Relaxed crystal structures

NiInCr4S8 (F-43m), relaxed in r2SCAN:
{"group": "F-43m", "cell": {"a": 10.042}, "sites": [["Ni", "4a", 0, 0, 0], ["In", "4c", 0.25, 0.25, 0.25], ["Cr", "16e", 0.6307, 0.6307, 0.6307], ["S", "16e", 0.3898, 0.3898, 0.3898], ["S", "16e", 0.8693, 0.8693, 0.8693]]}

CrS (Cccm), relaxed in r2SCAN:
{"group": "Cccm", "cell": {"a": 4.313, "b": 5.521, "c": 6.553}, "sites": [["Cr", "4e", 0.25, 0.25, 0], ["S", "4a", 0, 0, 0.25]]}

NiS (P42/mmc), no spin, relaxed in r2SCAN:
{"group": "P4_2/mmc", "cell": {"a": 3.293, "c": 5.764}, "sites": [["Ni", "2c", 0, 0.5, 0], ["S", "2e", 0, 0, 0.25]]}

InCrS3 (R3c), relaxed in r2SCAN:
{"group": "R3c", "cell": {"a": 6.325, "c": 16.872}, "sites": [["In", "6a", 0, 0, 0.1395], ["Cr", "6a", 0, 0, 0.3458], ["S", "18b", 0.3169, 0.0321, 0.2518]]}

InCrS3 (R-3), relaxed in r2SCAN:
{"group": "R-3", "cell": {"a": 6.307, "c": 17.073}, "sites": [["In", "6c", 0, 0, 0.1377], ["Cr", "6c", 0, 0, 0.3419], ["S", "18f", 0.2876, -0.026, 0.2541]]}
